Relaxed structures: P-3m1 BaMg2P2(0001) on Ibam SiSe2(100)

7 cells of BaMg2P2(0001) on 2 of SiSe2(100), with [1-540] along [01-1]; the film is strained by +1.7% and −3.3% in the plane and +0.5% along its normal. The learned potential PET-MAD placed the film on the substrate, for up to three pairs of terminations. DFT then relaxed up to 6 Å on each side of the interface, with the rest of the substrate held and the rest of the film rigid, and the same atoms of each slab alone.

The interface (21 Ba, 42 Mg, 42 P, 48 Se and 24 Si atoms), relaxed in r2SCAN+rVV10:
177
Lattice="5.8508 9.6415 0 -5.8508 9.6415 0 0 0 56" pbc="T T F"
Se 0.01 3.614 7.46
Se -2.918 6.03 7.477
Se 2.932 6.03 7.477
Se 0.01 13.256 7.46
Si -1.452 4.814 8.732
Si 1.473 4.811 8.734
Si -1.452 14.456 8.732
Si 1.473 14.452 8.734
Se 0.011 6.028 9.991
Se -2.913 13.224 9.978
Se 2.938 13.224 9.978
Se 0.011 15.669 9.991
Se -0.002 1.191 10.53
Se -2.926 8.455 10.526
Se 2.924 8.455 10.526
Se -0.002 10.833 10.53
Si -4.389 9.642 11.813
Si -1.464 9.641 11.813
Si 1.462 9.642 11.813
Si 4.387 9.641 11.813
Se 0 8.445 13.089
Se -2.925 10.838 13.089
Se 2.925 10.838 13.089
Se 0 18.087 13.089
Se 0 3.625 13.528
Se -2.925 6.017 13.528
Se 2.925 6.017 13.528
Se 0 13.266 13.528
Si -1.463 4.821 14.811
Si 1.463 4.821 14.811
Si -1.463 14.462 14.811
Si 1.463 14.462 14.811
Se 0 6.017 16.093
Se -2.925 13.266 16.093
Se 2.925 13.266 16.093
Se 0 15.659 16.093
Se 0 1.196 16.532
Se -2.925 8.445 16.532
Se 2.925 8.445 16.532
Se 0 10.838 16.532
Si -4.388 9.642 17.815
Si -1.463 9.642 17.815
Si 1.463 9.642 17.815
Si 4.388 9.642 17.815
Se 0 8.445 19.097
Se -2.925 10.838 19.097
Se 2.925 10.838 19.097
Se 0 18.087 19.097
Se 0 3.625 19.536
Se -2.925 6.017 19.536
Se 2.925 6.017 19.536
Se 0 13.266 19.536
Si -1.461 4.825 20.814
Si 1.461 4.822 20.82
Si -1.463 14.46 20.818
Si 1.463 14.464 20.813
Se -0.001 6.012 22.105
Se -2.927 13.283 22.117
Se 2.927 13.28 22.099
Se 0 15.647 22.104
Se 2.968 8.586 22.464
Se -0.132 10.856 22.529
Se -2.988 8.32 22.74
Se 0.102 1.346 22.816
Si 1.437 9.719 23.723
Si -1.457 9.576 23.888
Si 4.349 9.749 23.853
Si -4.398 9.579 24.021
Se 2.832 11.075 24.948
Se -0.172 17.941 25.044
Se 0.127 8.422 25.066
Se -2.87 10.74 25.301
Mg 2.06 11.041 27.741
Mg 0.354 2.827 27.825
Mg -2.988 5.555 27.798
Mg 1.187 6.936 27.793
Mg -2.178 9.691 27.79
Mg -1.297 13.842 27.77
Mg -0.471 17.991 27.812
P -0.443 11.517 28.325
P 2.064 4.633 28.351
P -1.312 7.381 28.39
P 2.881 8.739 28.419
P 3.729 12.894 28.39
P 0.39 15.656 28.388
P -4.655 10.173 28.494
Ba 0.382 9.224 30.544
Ba 1.228 13.341 30.543
Ba -0.448 5.09 30.568
Ba 3.739 6.459 30.557
Ba -3.8 7.843 30.564
Ba 4.547 10.598 30.568
Ba -2.944 11.983 30.559
P 0.402 2.781 32.673
P -2.942 5.536 32.673
P 1.238 6.913 32.673
P -2.106 9.668 32.673
P 2.073 11.045 32.673
P -1.27 13.8 32.673
P -0.434 17.932 32.673
Mg 2.095 4.6 33.437
Mg -1.248 7.354 33.437
Mg 2.931 8.732 33.437
Mg -4.591 10.109 33.437
Mg -0.412 11.486 33.437
Mg 3.767 12.864 33.437
Mg 0.424 15.619 33.437
Mg 0.385 2.788 35.295
Mg -2.959 5.543 35.295
Mg 1.22 6.92 35.295
Mg -2.123 9.675 35.295
Mg 2.056 11.052 35.295
Mg -1.287 13.807 35.295
Mg -0.451 17.939 35.295
P 2.079 4.608 36.06
P -1.264 7.363 36.06
P 2.915 8.74 36.06
P -4.608 10.117 36.06
P -0.428 11.495 36.06
P 3.751 12.872 36.06
P 0.407 15.627 36.06
Ba -0.432 5.072 38.177
Ba 3.747 6.449 38.177
Ba -3.775 7.826 38.177
Ba 0.404 9.204 38.177
Ba 4.583 10.581 38.177
Ba -2.939 11.958 38.177
Ba 1.24 13.336 38.177
P 0.402 2.781 40.293
P -2.942 5.536 40.293
P 1.238 6.913 40.293
P -2.106 9.668 40.293
P 2.073 11.045 40.293
P -1.27 13.8 40.293
P -0.434 17.932 40.293
Mg 2.095 4.6 41.056
Mg -1.248 7.354 41.056
Mg 2.931 8.732 41.056
Mg -4.591 10.109 41.056
Mg -0.412 11.486 41.056
Mg 3.767 12.864 41.056
Mg 0.424 15.619 41.056
Mg 0.385 2.788 42.915
Mg -2.959 5.543 42.915
Mg 1.22 6.92 42.915
Mg -2.123 9.675 42.915
Mg 2.056 11.052 42.915
Mg -1.287 13.807 42.915
Mg -0.451 17.939 42.915
P 2.079 4.608 43.679
P -1.264 7.363 43.679
P 2.915 8.74 43.679
P -4.608 10.117 43.679
P -0.428 11.495 43.679
P 3.751 12.872 43.679
P 0.407 15.627 43.679
Ba -0.414 5.061 45.779
Ba 3.765 6.438 45.779
Ba -3.758 7.816 45.779
Ba 0.421 9.193 45.779
Ba 4.601 10.57 45.779
Ba -2.922 11.948 45.779
Ba 1.257 13.325 45.779
P 0.418 2.761 47.969
P -2.926 5.516 47.969
P 1.253 6.893 47.969
P -2.09 9.648 47.969
P 2.089 11.025 47.969
P -1.254 13.78 47.969
P -0.418 17.912 47.969
Mg 2.111 4.582 48.536
Mg -1.232 7.337 48.536
Mg 2.947 8.715 48.536
Mg -4.575 10.092 48.536
Mg -0.396 11.469 48.536
Mg 3.783 12.847 48.536
Mg 0.44 15.601 48.536

The strained slab of P-3m1 BaMg2P2(0001) alone (21 Ba, 42 Mg and 42 P atoms), relaxed in r2SCAN+rVV10:
105
Lattice="5.8508 9.6415 0 -5.8508 9.6415 0 0 0 34.56" pbc="T T F"
Mg 0.37 2.826 6.907
Mg -2.974 5.58 6.907
Mg 1.205 6.958 6.907
Mg -2.138 9.712 6.907
Mg 2.041 11.089 6.907
Mg -1.302 13.844 6.907
Mg -0.466 17.977 6.907
P 2.062 4.647 7.487
P -1.281 7.401 7.487
P 2.898 8.778 7.487
P -4.624 10.156 7.487
P -0.445 11.533 7.487
P 3.734 12.911 7.487
P 0.391 15.666 7.487
Ba -0.441 5.103 9.662
Ba 3.738 6.48 9.662
Ba -3.784 7.857 9.661
Ba 0.395 9.235 9.662
Ba 4.574 10.612 9.662
Ba -2.949 11.989 9.662
Ba 1.23 13.367 9.662
P 0.412 2.796 11.778
P -2.931 5.551 11.778
P 1.248 6.928 11.778
P -2.095 9.683 11.778
P 2.084 11.06 11.778
P -1.259 13.815 11.778
P -0.423 17.947 11.778
Mg 2.106 4.614 12.541
Mg -1.237 7.369 12.541
Mg 2.942 8.747 12.541
Mg -4.581 10.124 12.541
Mg -0.402 11.501 12.541
Mg 3.778 12.879 12.541
Mg 0.434 15.633 12.541
Mg 0.395 2.803 14.4
Mg -2.948 5.558 14.4
Mg 1.231 6.935 14.4
Mg -2.112 9.69 14.4
Mg 2.067 11.067 14.4
Mg -1.276 13.822 14.4
Mg -0.441 17.954 14.4
P 2.09 4.623 15.164
P -1.254 7.377 15.164
P 2.925 8.755 15.164
P -4.597 10.132 15.164
P -0.418 11.509 15.164
P 3.761 12.887 15.164
P 0.418 15.642 15.164
Ba -0.421 5.086 17.282
Ba 3.758 6.464 17.282
Ba -3.764 7.841 17.282
Ba 0.415 9.219 17.282
Ba 4.594 10.596 17.282
Ba -2.929 11.973 17.282
Ba 1.251 13.351 17.282
P 0.412 2.796 19.398
P -2.931 5.551 19.398
P 1.248 6.928 19.398
P -2.095 9.683 19.398
P 2.084 11.06 19.398
P -1.259 13.815 19.398
P -0.423 17.947 19.398
Mg 2.106 4.614 20.161
Mg -1.237 7.369 20.161
Mg 2.942 8.747 20.161
Mg -4.581 10.124 20.161
Mg -0.402 11.501 20.161
Mg 3.778 12.879 20.161
Mg 0.434 15.633 20.161
Mg 0.395 2.803 22.019
Mg -2.948 5.558 22.019
Mg 1.231 6.935 22.019
Mg -2.112 9.69 22.019
Mg 2.067 11.067 22.019
Mg -1.276 13.822 22.019
Mg -0.441 17.954 22.019
P 2.09 4.623 22.784
P -1.254 7.377 22.784
P 2.925 8.755 22.784
P -4.597 10.132 22.784
P -0.418 11.509 22.784
P 3.761 12.887 22.784
P 0.418 15.642 22.784
Ba -0.404 5.076 24.883
Ba 3.776 6.453 24.883
Ba -3.747 7.831 24.883
Ba 0.432 9.208 24.883
Ba 4.611 10.585 24.883
Ba -2.911 11.963 24.883
Ba 1.268 13.34 24.883
P 0.428 2.776 27.074
P -2.915 5.53 27.074
P 1.264 6.908 27.074
P -2.079 9.662 27.074
P 2.1 11.04 27.074
P -1.243 13.795 27.074
P -0.407 17.927 27.074
Mg 2.122 4.597 27.641
Mg -1.221 7.352 27.641
Mg 2.958 8.729 27.641
Mg -4.564 10.107 27.641
Mg -0.385 11.484 27.641
Mg 3.794 12.861 27.641
Mg 0.45 15.616 27.641
